Relaxed structures: R-3c GaBO3(10-11) on P42/mnm SnO2(100)

2 cells of GaBO3(10-11) on 3 of SnO2(100), with [1-210] along [010]; the film is strained by +3.9% and −1.8% in the plane and −0.6% along its normal. The learned potential PET-MAD placed the film on the substrate, for up to three pairs of terminations. DFT then relaxed up to 6 Å on each side of the interface, with the rest of the substrate held and the rest of the film rigid, and the same atoms of each slab alone.

The interface (18 B, 18 Ga, 102 O and 24 Sn atoms), relaxed in r2SCAN+rVV10:
162
Lattice="0 4.7519 0 -9.6145 0 0 0 0 50.4" pbc="T T F"
O -6.41 1.725 6.655
O -3.206 1.725 6.655
O -0.001 1.725 6.655
Sn -8.013 2.321 7.69
Sn -4.808 2.321 7.69
Sn -1.603 2.321 7.69
O -6.41 3.425 8.549
O -3.205 3.425 8.549
O 0 3.425 8.549
O -8.013 0.973 9.207
O -4.809 0.973 9.207
O -1.604 0.973 9.207
Sn -6.411 0.005 10.091
Sn -3.206 0.005 10.091
Sn -0.001 0.005 10.091
O -8.013 3.822 10.999
O -4.809 3.822 10.999
O -1.604 3.822 10.999
O -6.41 1.451 11.55
O -3.205 1.451 11.55
O 0 1.451 11.55
Sn -8.012 2.376 12.463
Sn -4.807 2.376 12.463
Sn -1.602 2.376 12.463
O -6.41 3.3 13.387
O -3.205 3.3 13.387
O 0 3.3 13.387
O -8.012 0.923 13.916
O -4.807 0.923 13.916
O -1.602 0.923 13.916
Sn -6.41 0 14.839
Sn -3.205 0 14.839
Sn 0 0 14.839
O -8.012 3.828 15.763
O -4.807 3.828 15.763
O -1.602 3.828 15.763
O -6.41 1.452 16.292
O -3.205 1.452 16.292
O 0 1.452 16.292
Sn -8.012 2.376 17.215
Sn -4.807 2.376 17.215
Sn -1.602 2.376 17.215
O -6.41 3.3 18.139
O -3.205 3.3 18.139
O 0 3.3 18.139
O -8.012 0.923 18.668
O -4.807 0.923 18.668
O -1.602 0.923 18.668
Sn -6.41 0 19.591
Sn -3.205 0 19.591
Sn 0 0 19.591
O -8.008 3.803 20.493
O -4.812 3.805 20.486
O -1.601 3.805 20.452
O -9.591 1.405 21.114
O -6.428 1.426 21.091
O -3.203 1.417 21.069
Sn -1.596 2.411 21.921
Sn -8.007 2.405 22.017
Sn -4.814 2.361 21.96
O -3.21 3.387 22.746
O -6.384 3.369 22.845
O -0.023 3.43 22.77
O -1.631 1.138 23.503
O -7.942 1.031 23.63
O -4.817 1.054 23.554
Sn -0.05 0.079 24.312
Sn -3.193 4.693 24.275
Sn -6.365 4.605 24.456
O -8.149 3.602 24.949
O -1.614 3.988 25.232
O -4.694 3.9 25.283
O -9.308 1.314 26.223
Ga -8.356 3.008 26.659
O -6.647 4.194 26.824
O -5.547 1.962 27.063
B -0.159 0.685 27.367
B -5.661 3.272 27.379
O -0.145 4.044 27.418
O -2.609 4.688 28.132
Ga -6.296 0.766 28.322
O -7.699 2.324 28.274
O -0.48 1.443 28.476
Ga -1.582 3.169 28.475
O -5.186 3.875 28.537
O -3.046 2.082 29.146
B -2.977 0.669 29.196
O -7.855 4.522 29.287
B -7.888 3.138 29.364
O -5.624 1.467 30.024
O -0.76 3.811 30.075
Ga -9.267 0.757 30.239
Ga -4.433 3.123 30.18
O -3.296 0.041 30.413
O -8.149 2.438 30.512
B -5.909 0.737 31.171
O -1.123 1.715 31.166
B -1.089 3.102 31.205
O -5.918 4.101 31.163
O -8.53 0.063 31.929
O -3.723 2.439 31.929
Ga -2.562 0.751 32.128
Ga -7.369 3.127 32.128
O -6.206 1.44 32.324
O -1.399 3.816 32.324
B -8.835 0.766 33.075
O -8.826 2.158 33.075
B -4.028 3.142 33.075
O -4.019 4.534 33.075
O -1.837 1.441 33.823
O -6.644 3.817 33.823
Ga -5.489 0.75 34.022
Ga -0.682 3.126 34.022
O -9.142 0.06 34.221
O -4.335 2.436 34.221
B -2.142 0.735 34.97
O -6.96 1.72 34.968
B -6.949 3.111 34.97
O -2.153 4.096 34.968
O -4.771 0.063 35.72
O -9.578 2.439 35.72
Ga -8.417 0.751 35.919
Ga -3.61 3.127 35.919
O -2.447 1.44 36.115
O -7.254 3.816 36.115
B -5.076 0.766 36.865
O -5.067 2.158 36.865
B -0.268 3.142 36.865
O -0.26 4.534 36.865
O -7.692 1.441 37.614
O -2.885 3.817 37.614
Ga -1.73 0.75 37.812
Ga -6.537 3.126 37.812
O -5.383 0.06 38.012
O -0.575 2.436 38.012
B -8.008 0.737 38.74
O -3.177 1.722 38.788
B -3.191 3.111 38.758
O -7.97 4.1 38.795
O -0.927 0.074 39.388
O -5.782 2.41 39.545
Ga -9.444 3.143 39.71
Ga -4.668 0.742 39.794
O -8.348 1.445 39.878
O -3.478 3.837 39.903
B -1.224 0.743 40.539
O -1.226 2.131 40.684
B -6.113 3.036 40.759
O -6.053 4.45 40.803
Ga -7.539 0.799 41.487
O -3.828 1.463 41.488
O -8.618 3.859 41.527
Ga -2.81 3.088 41.582
O -1.444 4.674 41.59
O -6.489 2.291 41.816
B -3.322 0.744 42.587
O -8.937 1.762 42.726
B -9.018 3.176 42.686
O -3.607 4.202 42.815
Ga -0.787 0.654 43.212
O -2.404 1.531 43.34
O -9.577 3.849 43.728

The strained slab of R-3c GaBO3(10-11) alone (18 B, 18 Ga and 54 O atoms), relaxed in r2SCAN+rVV10:
90
Lattice="0 4.7519 0 -9.6145 0 0 0 0 30.72" pbc="T T F"
O -9.103 1.467 6.625
O -6.684 3.924 7.023
Ga -8.307 3.043 7.129
O -5.478 1.83 7.521
O -0.15 4.139 7.625
B -0.062 0.804 7.661
B -5.759 3.123 7.757
O -2.602 4.675 8.515
Ga -6.285 0.706 8.735
O -7.65 2.298 8.745
O -0.474 1.485 8.82
Ga -1.552 3.181 8.846
O -5.259 3.835 8.863
O -3.035 2.082 9.527
B -2.972 0.667 9.572
O -7.865 4.509 9.65
B -7.87 3.122 9.795
O -5.611 1.453 10.421
Ga -4.428 3.111 10.54
O -0.751 3.826 10.453
Ga -9.266 0.766 10.62
O -3.301 0.033 10.787
O -8.17 2.445 10.943
O -1.121 1.722 11.54
O -5.915 4.095 11.54
B -5.897 0.733 11.566
B -1.083 3.11 11.586
O -8.522 0.063 12.318
O -3.715 2.439 12.318
Ga -2.554 0.751 12.517
Ga -7.361 3.127 12.517
O -6.198 1.44 12.713
O -1.391 3.816 12.713
B -8.827 0.766 13.464
O -8.818 2.158 13.464
B -4.02 3.142 13.464
O -4.011 4.534 13.464
O -1.829 1.441 14.212
O -6.636 3.817 14.212
Ga -5.481 0.751 14.411
Ga -0.674 3.127 14.411
O -9.134 0.06 14.61
O -4.327 2.437 14.61
B -2.134 0.736 15.359
O -6.952 1.72 15.357
B -6.941 3.112 15.359
O -2.145 4.096 15.357
O -4.763 0.063 16.109
O -9.57 2.439 16.109
Ga -8.409 0.751 16.308
Ga -3.602 3.127 16.308
O -2.439 1.44 16.504
O -7.246 3.816 16.504
B -5.068 0.766 17.255
O -5.059 2.158 17.254
B -0.26 3.142 17.255
O -0.252 4.534 17.254
O -7.684 1.441 18.003
O -2.877 3.817 18.003
Ga -1.722 0.751 18.201
Ga -6.529 3.127 18.201
O -5.375 0.06 18.401
O -0.567 2.437 18.401
B -8 0.738 19.129
B -3.183 3.112 19.147
O -3.169 1.723 19.177
O -7.962 4.101 19.184
O -0.919 0.075 19.777
O -5.775 2.411 19.934
Ga -9.436 3.143 20.099
Ga -4.66 0.742 20.183
O -8.34 1.446 20.267
O -3.47 3.838 20.292
B -1.216 0.743 20.928
O -1.218 2.131 21.073
B -6.105 3.036 21.149
O -6.045 4.451 21.192
Ga -7.532 0.799 21.876
O -3.82 1.463 21.877
O -8.611 3.859 21.916
Ga -2.802 3.088 21.971
O -1.436 4.675 21.979
O -6.481 2.292 22.205
B -3.314 0.744 22.976
O -8.929 1.762 23.115
B -9.011 3.177 23.075
O -3.6 4.203 23.204
Ga -0.779 0.655 23.601
O -2.396 1.531 23.729
O -9.569 3.849 24.117
